Relaxed structures from a DFT study of these cases:
- Hf in place of one Ni atom 0.3 Å below the Ni/Si-terminated NiSi(111) surface; axes b < a < c
- Hf in place of one Ni atom 0.5 Å below the Ni/Si-terminated NiSi(111) surface; axes b < a < c
- Hf in place of one Ni atom 1.7 Å below the Ni/Si-terminated NiSi(111) surface; axes b < a < c
- Hf in place of one Ni atom 4.0 Å below the Ni/Si-terminated NiSi(111) surface; axes b < a < c

They can include metastable forms, forms that only their symmetry keeps from distorting, and reference structures, such as a clean host or a free molecule. Many lattices were held, and may come from another functional. Learned potentials proposed many of the starting structures, and made any amorphous part.

A slab (1 Hf, 35 Ni and 40 Si atoms), relaxed in rev-vdW-DF2 with the first 26 atoms held:
76
Lattice="10.154 0 0 -0.47 7.5943 0 0 0 24.3" pbc="T T F"
Si 8.977 0.833 5.5
Si 3.665 4.63 5.5
Ni 1.128 0.699 5.714
Ni 5.97 4.496 5.714
Si 5.958 2.223 5.849
Si 0.646 6.02 5.849
Si 3.379 1.497 5.925
Si 8.221 5.294 5.925
Ni 8.209 3.022 6.06
Ni 2.897 6.819 6.06
Si 0.36 2.887 6.274
Si 5.202 6.684 6.274
Ni 7.278 0.711 7.01
Ni 1.966 4.508 7.01
Ni 4.285 3.147 7.279
Ni 9.127 6.944 7.279
Si 1.049 0.97 8.015
Si 5.891 4.768 8.015
Ni 3.354 0.836 8.229
Ni 8.196 4.633 8.229
Si 5.605 1.635 8.44
Si 8.184 2.361 8.365
Si 0.293 5.432 8.44
Si 2.872 6.158 8.365
Ni 0.281 3.159 8.575
Ni 5.123 6.956 8.575
Si 2.591 3.028 8.774
Si 7.425 6.819 8.774
Ni 9.491 0.849 9.548
Ni 4.204 4.657 9.569
Ni 6.499 3.28 9.82
Ni 1.197 7.094 9.792
Si 3.265 1.144 10.518
Si 8.097 4.934 10.506
Ni 0.267 4.793 10.723
Ni 5.577 1.028 10.803
Si 0.235 2.519 10.855
Si 5.065 6.355 10.88
Si 7.804 1.764 11.044
Si 2.515 5.59 10.96
Ni 2.481 3.308 11.088
Ni 7.327 7.101 11.111
Si 9.641 6.956 11.274
Si 4.791 3.181 11.359
Ni 1.558 0.999 12.018
Ni 6.366 4.847 11.99
Ni 8.705 3.463 12.256
Ni 3.412 7.28 12.297
Si 0.181 5.085 13.02
Si 5.46 1.282 13.174
Ni 2.454 4.933 13.238
Si 10.031 1.906 13.356
Si 2.401 2.661 13.444
Si 7.231 6.483 13.441
Si 4.677 5.737 13.497
Ni 9.526 7.227 13.533
Ni 7.803 1.188 13.571
Ni 4.636 3.463 13.657
Si 6.98 3.47 13.727
Si 1.71 7.136 13.785
Ni 8.611 4.974 14.472
Ni 3.723 1.237 14.687
Ni 0.602 3.545 14.781
Ni 5.513 7.382 14.915
Ni 9.922 1.194 15.578
Si 2.144 5.149 15.607
Si 8.597 3.032 15.747
Ni 4.5 5.082 15.735
Hf 6 2.434 15.911
Si 6.792 5.478 15.894
Si 9.444 6.528 15.882
Si 1.834 2.013 16.023
Ni 1.41 7.339 15.984
Si 7.826 0.485 16.171
Si 3.663 7.19 16.346
Si 3.654 3.232 16.692

A slab (1 Hf, 35 Ni and 40 Si atoms), relaxed in rev-vdW-DF2 with the first 26 atoms held:
76
Lattice="10.154 0 0 -0.47 7.5943 0 0 0 24.3" pbc="T T F"
Si 8.977 0.833 5.5
Si 3.665 4.63 5.5
Ni 1.128 0.699 5.714
Ni 5.97 4.496 5.714
Si 5.958 2.223 5.849
Si 0.646 6.02 5.849
Si 3.379 1.497 5.925
Si 8.221 5.294 5.925
Ni 8.209 3.022 6.06
Ni 2.897 6.819 6.06
Si 0.36 2.887 6.274
Si 5.202 6.684 6.274
Ni 7.278 0.711 7.01
Ni 1.966 4.508 7.01
Ni 4.285 3.147 7.279
Ni 9.127 6.944 7.279
Si 1.049 0.97 8.015
Si 5.891 4.768 8.015
Ni 3.354 0.836 8.229
Ni 8.196 4.633 8.229
Si 5.605 1.635 8.44
Si 8.184 2.361 8.365
Si 0.293 5.432 8.44
Si 2.872 6.158 8.365
Ni 0.281 3.159 8.575
Ni 5.123 6.956 8.575
Si 2.588 3.021 8.767
Si 7.431 6.824 8.787
Ni 4.199 4.651 9.541
Ni 9.501 0.854 9.566
Ni 6.515 3.289 9.809
Ni 1.173 7.096 9.808
Si 3.242 1.132 10.517
Si 8.097 4.939 10.521
Ni 5.564 0.998 10.723
Ni 0.263 4.81 10.751
Si 0.21 2.534 10.895
Si 2.519 5.588 10.923
Si 5.078 6.321 10.873
Si 7.798 1.76 11.015
Ni 2.476 3.305 11.074
Ni 7.32 7.101 11.128
Si 4.793 3.168 11.286
Si 9.634 6.983 11.374
Ni 1.542 1.019 12.033
Ni 6.382 4.809 12.039
Ni 8.666 3.459 12.275
Ni 3.405 7.26 12.278
Si 5.5 1.293 13.038
Si 0.113 5.08 13.062
Ni 2.397 4.925 13.18
Si 10.025 1.955 13.405
Si 2.417 2.663 13.41
Si 4.641 5.687 13.431
Si 7.268 6.474 13.425
Ni 7.804 1.162 13.461
Ni 4.651 3.451 13.557
Ni 9.542 7.258 13.74
Si 6.977 3.338 13.844
Si 1.695 7.117 13.776
Ni 3.76 1.168 14.527
Ni 8.571 4.911 14.5
Ni 5.455 7.357 14.759
Ni 0.761 3.557 14.865
Si 2.286 5.192 15.534
Ni 4.655 5.172 15.701
Si 6.894 1.474 15.784
Si 4.596 2.947 15.935
Hf 9.546 1.502 16.006
Si 2.199 2.121 16.033
Si 6.972 6.019 15.964
Ni 1.398 7.444 15.954
Ni 6.844 3.721 16.076
Si 9.54 6.374 16.18
Si 3.657 7.157 16.299
Si 9.237 4.097 16.63

A slab (1 Hf, 35 Ni and 40 Si atoms), relaxed in rev-vdW-DF2 with the first 26 atoms held:
76
Lattice="10.154 0 0 -0.47 7.5943 0 0 0 24.3" pbc="T T F"
Si 8.977 0.833 5.5
Si 3.665 4.63 5.5
Ni 1.128 0.699 5.714
Ni 5.97 4.496 5.714
Si 5.958 2.223 5.849
Si 0.646 6.02 5.849
Si 3.379 1.497 5.925
Si 8.221 5.294 5.925
Ni 8.209 3.022 6.06
Ni 2.897 6.819 6.06
Si 0.36 2.887 6.274
Si 5.202 6.684 6.274
Ni 7.278 0.711 7.01
Ni 1.966 4.508 7.01
Ni 4.285 3.147 7.279
Ni 9.127 6.944 7.279
Si 1.049 0.97 8.015
Si 5.891 4.768 8.015
Ni 3.354 0.836 8.229
Ni 8.196 4.633 8.229
Si 5.605 1.635 8.44
Si 8.184 2.361 8.365
Si 0.293 5.432 8.44
Si 2.872 6.158 8.365
Ni 0.281 3.159 8.575
Ni 5.123 6.956 8.575
Si 2.584 3.023 8.782
Si 7.43 6.817 8.768
Ni 4.185 4.647 9.542
Ni 9.512 0.846 9.552
Ni 6.494 3.3 9.808
Ni 1.174 7.093 9.813
Si 3.228 1.143 10.526
Si 8.078 4.939 10.522
Ni 5.542 0.999 10.728
Ni 0.246 4.796 10.734
Si 7.807 1.763 10.904
Si 0.215 2.525 10.895
Si 2.498 5.575 10.941
Si 5.078 6.303 10.891
Ni 2.475 3.306 11.114
Ni 7.301 7.094 11.077
Si 4.793 3.196 11.321
Si 9.624 6.97 11.363
Ni 1.526 1.014 12.048
Ni 6.405 4.8 12.102
Ni 8.66 3.431 12.243
Ni 3.381 7.258 12.271
Si 5.419 1.305 13.039
Si 0.106 5.064 13.045
Ni 7.748 1.143 13.181
Ni 2.415 4.952 13.238
Si 4.658 5.725 13.438
Si 7.228 6.524 13.415
Si 9.987 1.924 13.456
Si 2.341 2.687 13.469
Ni 4.636 3.465 13.622
Ni 9.5 7.246 13.715
Si 6.966 3.211 13.847
Si 1.668 7.12 13.774
Ni 8.467 4.909 14.386
Ni 3.699 1.175 14.55
Ni 5.491 7.421 14.737
Ni 0.571 3.542 14.885
Si 2.113 5.215 15.593
Hf 8.422 1.238 15.687
Ni 4.513 5.237 15.694
Si 1.952 2.11 16.029
Si 4.208 3.065 16.017
Ni 6.643 3.611 16.015
Si 6.848 5.95 15.964
Ni 1.305 7.432 15.951
Si 9.4 6.335 16.092
Si 3.641 7.25 16.364
Si 8.955 3.938 16.466
Si 5.8 1.372 16.554

A slab (1 Hf, 35 Ni and 40 Si atoms), relaxed in rev-vdW-DF2 with the first 26 atoms held:
76
Lattice="10.154 0 0 -0.47 7.5943 0 0 0 24.3" pbc="T T F"
Si 8.977 0.833 5.5
Si 3.665 4.63 5.5
Ni 1.128 0.699 5.714
Ni 5.97 4.496 5.714
Si 5.958 2.223 5.849
Si 0.646 6.02 5.849
Si 3.379 1.497 5.925
Si 8.221 5.294 5.925
Ni 8.209 3.022 6.06
Ni 2.897 6.819 6.06
Si 0.36 2.887 6.274
Si 5.202 6.684 6.274
Ni 7.278 0.711 7.01
Ni 1.966 4.508 7.01
Ni 4.285 3.147 7.279
Ni 9.127 6.944 7.279
Si 1.049 0.97 8.015
Si 5.891 4.768 8.015
Ni 3.354 0.836 8.229
Ni 8.196 4.633 8.229
Si 5.605 1.635 8.44
Si 8.184 2.361 8.365
Si 0.293 5.432 8.44
Si 2.872 6.158 8.365
Ni 0.281 3.159 8.575
Ni 5.123 6.956 8.575
Si 2.588 3.025 8.794
Si 7.426 6.818 8.756
Ni 9.51 0.853 9.546
Ni 4.191 4.649 9.565
Ni 6.493 3.298 9.803
Ni 1.181 7.087 9.801
Si 3.246 1.116 10.538
Si 8.084 4.94 10.51
Ni 5.562 0.999 10.731
Ni 0.248 4.807 10.748
Si 7.818 1.777 10.936
Si 0.241 2.528 10.87
Si 5.046 6.326 10.905
Si 2.499 5.574 10.983
Ni 2.484 3.296 11.133
Ni 7.307 7.102 11.054
Si 4.789 3.168 11.339
Si 9.629 6.988 11.322
Ni 1.546 1.017 12.038
Ni 6.363 4.797 12.023
Ni 8.699 3.463 12.245
Ni 3.394 7.235 12.34
Si 5.49 1.277 13.018
Si 0.14 5.091 13.053
Ni 7.815 1.153 13.227
Ni 2.432 4.913 13.294
Si 7.339 6.452 13.314
Si 10.022 1.961 13.424
Si 2.459 2.606 13.523
Si 4.67 5.714 13.54
Ni 9.553 7.267 13.629
Si 6.999 3.32 13.748
Ni 4.664 3.421 13.69
Si 1.685 7.167 13.815
Ni 8.556 4.954 14.496
Ni 5.762 7.359 14.687
Ni 0.6 3.635 14.847
Hf 4.107 0.947 15.288
Si 7.362 1.454 15.622
Si 2.077 5.234 15.633
Ni 9.69 1.409 15.652
Si 1.795 2.055 15.897
Ni 6.386 3.605 15.884
Ni 4.483 5.587 15.946
Si 6.843 5.833 15.978
Si 9.054 6.782 15.987
Ni 1.103 7.359 16.031
Si 4.115 3.437 16.122
Si 8.75 3.429 16.244
Si 2.959 6.772 17.261

A slab (1 Hf, 35 Ni and 40 Si atoms), relaxed in rev-vdW-DF2 with the first 26 atoms held:
76
Lattice="10.154 0 0 -0.47 7.5943 0 0 0 24.3" pbc="T T F"
Si 8.977 0.833 5.5
Si 3.665 4.63 5.5
Ni 1.128 0.699 5.714
Ni 5.97 4.496 5.714
Si 5.958 2.223 5.849
Si 0.646 6.02 5.849
Si 3.379 1.497 5.925
Si 8.221 5.294 5.925
Ni 8.209 3.022 6.06
Ni 2.897 6.819 6.06
Si 0.36 2.887 6.274
Si 5.202 6.684 6.274
Ni 7.278 0.711 7.01
Ni 1.966 4.508 7.01
Ni 4.285 3.147 7.279
Ni 9.127 6.944 7.279
Si 1.049 0.97 8.015
Si 5.891 4.768 8.015
Ni 3.354 0.836 8.229
Ni 8.196 4.633 8.229
Si 5.605 1.635 8.44
Si 8.184 2.361 8.365
Si 0.293 5.432 8.44
Si 2.872 6.158 8.365
Ni 0.281 3.159 8.575
Ni 5.123 6.956 8.575
Si 7.426 6.814 8.737
Si 2.588 3.027 8.806
Ni 9.511 0.863 9.548
Ni 4.188 4.645 9.563
Ni 6.5 3.289 9.805
Ni 1.193 7.089 9.809
Si 3.246 1.13 10.534
Si 8.096 4.934 10.504
Ni 5.562 1.006 10.744
Ni 0.251 4.81 10.754
Si 0.241 2.542 10.869
Si 5.057 6.327 10.886
Si 7.811 1.779 10.976
Si 2.497 5.564 11.007
Ni 7.312 7.11 11.012
Ni 2.497 3.301 11.165
Si 4.799 3.161 11.343
Si 9.627 6.991 11.308
Ni 1.543 1.044 12.045
Ni 6.388 4.777 12.01
Ni 8.695 3.465 12.265
Ni 3.38 7.248 12.315
Si 5.468 1.267 13.072
Si 0.166 5.1 13.062
Si 7.32 6.492 13.247
Ni 7.823 1.189 13.3
Si 10.023 1.976 13.438
Ni 2.469 4.945 13.382
Si 4.723 5.715 13.412
Si 2.419 2.626 13.583
Ni 9.515 7.276 13.591
Ni 4.627 3.413 13.669
Si 6.965 3.299 13.8
Si 1.638 7.153 13.767
Ni 8.498 4.992 14.417
Ni 5.762 7.313 14.648
Ni 0.556 3.676 14.882
Hf 3.985 0.816 15.322
Ni 9.561 1.42 15.623
Si 2.054 5.411 15.748
Ni 4.398 5.509 15.676
Si 7.269 1.377 15.847
Ni 6.163 3.453 15.905
Si 8.974 6.761 15.917
Ni 0.964 7.402 15.906
Si 1.687 2.055 15.972
Si 3.853 3.413 16.035
Si 6.811 5.626 16.139
Si 8.549 3.446 16.155
Si 5.409 7.35 17.07

A slab (1 Hf, 35 Ni and 40 Si atoms), relaxed in rev-vdW-DF2 with the first 26 atoms held:
76
Lattice="10.154 0 0 -0.47 7.5943 0 0 0 24.3" pbc="T T F"
Si 8.977 0.833 5.5
Si 3.665 4.63 5.5
Ni 1.128 0.699 5.714
Ni 5.97 4.496 5.714
Si 5.958 2.223 5.849
Si 0.646 6.02 5.849
Si 3.379 1.497 5.925
Si 8.221 5.294 5.925
Ni 8.209 3.022 6.06
Ni 2.897 6.819 6.06
Si 0.36 2.887 6.274
Si 5.202 6.684 6.274
Ni 7.278 0.711 7.01
Ni 1.966 4.508 7.01
Ni 4.285 3.147 7.279
Ni 9.127 6.944 7.279
Si 1.049 0.97 8.015
Si 5.891 4.768 8.015
Ni 3.354 0.836 8.229
Ni 8.196 4.633 8.229
Si 5.605 1.635 8.44
Si 8.184 2.361 8.365
Si 0.293 5.432 8.44
Si 2.872 6.158 8.365
Ni 0.281 3.159 8.575
Ni 5.123 6.956 8.575
Si 2.583 3.031 8.77
Si 7.423 6.822 8.769
Ni 9.515 0.838 9.536
Ni 4.192 4.656 9.566
Ni 1.159 7.079 9.815
Ni 6.531 3.275 9.857
Si 8.047 4.987 10.449
Si 3.235 1.154 10.505
Ni 5.55 1.031 10.739
Ni 0.19 4.815 10.819
Si 4.992 6.387 10.861
Si 7.834 1.692 10.956
Si 0.153 2.529 10.96
Si 2.481 5.6 10.978
Ni 2.44 3.319 11.076
Ni 7.292 7.078 11.084
Si 4.772 3.176 11.332
Si 9.613 6.999 11.352
Ni 1.579 1.004 12.032
Ni 6.256 4.897 11.96
Ni 3.417 7.342 12.279
Hf 8.352 3.564 12.697
Si 5.597 1.359 13.121
Si 0.304 5.175 13.148
Ni 7.833 1.026 13.345
Ni 2.55 4.951 13.259
Si 2.468 2.677 13.403
Si 7.309 6.386 13.436
Si -0.023 1.871 13.491
Si 4.712 5.832 13.464
Ni 4.697 3.486 13.612
Ni 9.614 7.255 13.664
Si 1.777 7.15 13.812
Ni 3.835 1.215 14.571
Si 6.636 3.99 14.675
Ni 8.712 5.157 14.738
Ni 0.726 3.624 14.85
Ni 5.675 7.394 14.907
Si 2.31 5.182 15.638
Si 7.578 1.437 15.673
Ni 4.738 5.14 15.672
Ni 9.962 1.453 15.784
Si 2.088 2.141 15.988
Ni 1.489 7.444 16.005
Si 4.486 2.907 16.083
Si 9.398 6.854 16.083
Si 8.937 3.46 16.273
Si 3.765 7.172 16.258
Si 6.983 5.909 16.389
Ni 6.67 3.436 16.763

A slab (1 Hf, 35 Ni and 40 Si atoms), relaxed in rev-vdW-DF2 with the first 26 atoms held:
76
Lattice="10.154 0 0 -0.47 7.5943 0 0 0 24.3" pbc="T T F"
Si 8.977 0.833 5.5
Si 3.665 4.63 5.5
Ni 1.128 0.699 5.714
Ni 5.97 4.496 5.714
Si 5.958 2.223 5.849
Si 0.646 6.02 5.849
Si 3.379 1.497 5.925
Si 8.221 5.294 5.925
Ni 8.209 3.022 6.06
Ni 2.897 6.819 6.06
Si 0.36 2.887 6.274
Si 5.202 6.684 6.274
Ni 7.278 0.711 7.01
Ni 1.966 4.508 7.01
Ni 4.285 3.147 7.279
Ni 9.127 6.944 7.279
Si 1.049 0.97 8.015
Si 5.891 4.768 8.015
Ni 3.354 0.836 8.229
Ni 8.196 4.633 8.229
Si 5.605 1.635 8.44
Si 8.184 2.361 8.365
Si 0.293 5.432 8.44
Si 2.872 6.158 8.365
Ni 0.281 3.159 8.575
Ni 5.123 6.956 8.575
Si 2.586 3.032 8.783
Si 7.417 6.848 8.769
Ni 9.509 0.833 9.542
Ni 4.197 4.652 9.568
Ni 1.173 7.073 9.823
Ni 6.542 3.291 9.864
Si 8.018 5.051 10.394
Si 3.238 1.131 10.519
Ni 5.557 1.02 10.746
Ni 0.234 4.832 10.804
Si 0.218 2.505 10.903
Si 5.012 6.364 10.88
Si 7.846 1.754 11.005
Si 2.495 5.575 10.999
Ni 2.47 3.303 11.11
Ni 7.291 7.118 11.121
Si 4.789 3.167 11.332
Si 9.61 6.977 11.351
Ni 1.56 0.987 12.048
Ni 6.289 4.867 12.017
Ni 3.382 7.291 12.296
Hf 8.623 3.761 12.556
Si 5.429 1.28 13.089
Si 0.398 5.259 13.258
Ni 7.716 1.158 13.403
Si 2.384 2.661 13.446
Ni 2.586 4.96 13.363
Si -0.085 1.855 13.525
Si 4.733 5.783 13.459
Si 7.279 6.423 13.469
Ni 4.58 3.446 13.621
Ni 9.513 7.243 13.663
Si 1.736 7.201 13.867
Si 6.735 3.265 14.173
Ni 3.759 1.183 14.63
Ni 0.674 3.615 14.862
Ni 8.621 5.084 14.856
Ni 5.609 7.394 14.891
Ni 4.592 5.142 15.661
Si 2.2 5.193 15.731
Si 7.598 1.318 15.793
Ni 9.966 1.386 15.82
Si 4.482 2.922 16.046
Si 2.055 2.159 16.063
Si 6.83 5.896 16.121
Si 9.486 6.78 16.073
Ni 1.486 7.466 16.08
Si 8.978 3.36 16.346
Ni 6.678 3.595 16.335
Si 3.731 7.166 16.303

A slab (1 Hf, 35 Ni and 40 Si atoms), relaxed in rev-vdW-DF2 with the first 26 atoms held:
76
Lattice="10.154 0 0 -0.47 7.5943 0 0 0 24.3" pbc="T T F"
Si 8.977 0.833 5.5
Si 3.665 4.63 5.5
Ni 1.128 0.699 5.714
Ni 5.97 4.496 5.714
Si 5.958 2.223 5.849
Si 0.646 6.02 5.849
Si 3.379 1.497 5.925
Si 8.221 5.294 5.925
Ni 8.209 3.022 6.06
Ni 2.897 6.819 6.06
Si 0.36 2.887 6.274
Si 5.202 6.684 6.274
Ni 7.278 0.711 7.01
Ni 1.966 4.508 7.01
Ni 4.285 3.147 7.279
Ni 9.127 6.944 7.279
Si 1.049 0.97 8.015
Si 5.891 4.768 8.015
Ni 3.354 0.836 8.229
Ni 8.196 4.633 8.229
Si 5.605 1.635 8.44
Si 8.184 2.361 8.365
Si 0.293 5.432 8.44
Si 2.872 6.158 8.365
Ni 0.281 3.159 8.575
Ni 5.123 6.956 8.575
Si 2.581 3.031 8.777
Si 7.433 6.822 8.773
Ni 9.523 0.859 9.577
Ni 4.195 4.641 9.559
Ni 6.535 3.279 9.84
Ni 1.144 7.073 9.827
Si 3.2 1.15 10.501
Si 8.095 4.946 10.477
Ni 5.516 1.01 10.631
Si 5.009 6.37 10.829
Ni 0.204 4.825 10.899
Si 7.84 1.726 10.973
Si 0.135 2.554 11.03
Si 2.493 5.589 10.959
Ni 2.459 3.313 11.099
Ni 7.311 7.083 11.062
Si 4.8 3.196 11.345
Si 9.625 7.021 11.415
Ni 6.293 4.892 11.904
Ni 1.593 1.02 12.075
Ni 3.418 7.29 12.265
Si 5.575 1.233 12.854
Hf 8.232 3.567 12.892
Si 0.29 5.171 13.229
Ni 7.88 0.945 13.273
Ni 2.553 4.955 13.253
Si 2.618 2.683 13.409
Si 4.753 5.743 13.426
Si 7.399 6.245 13.415
Si 0.034 1.919 13.55
Ni 4.953 3.446 13.648
Ni 9.636 7.287 13.778
Si 1.83 7.201 13.873
Ni 4.025 1.247 14.549
Ni 5.709 7.413 14.727
Si 6.582 2.057 14.868
Ni 0.922 3.618 14.904
Ni 8.854 5.141 14.935
Si 8.444 0.461 15.537
Si 2.494 5.276 15.615
Ni 4.83 5.287 15.681
Ni 0.267 1.368 15.946
Si 2.429 2.232 16.037
Si 9.01 3.125 16.023
Ni 6.883 3.842 16.018
Si 4.657 3.133 16.131
Si 6.992 6.018 16.127
Si -0.054 6.594 16.129
Ni 1.901 7.56 16.092
Si 4.075 7.286 16.373
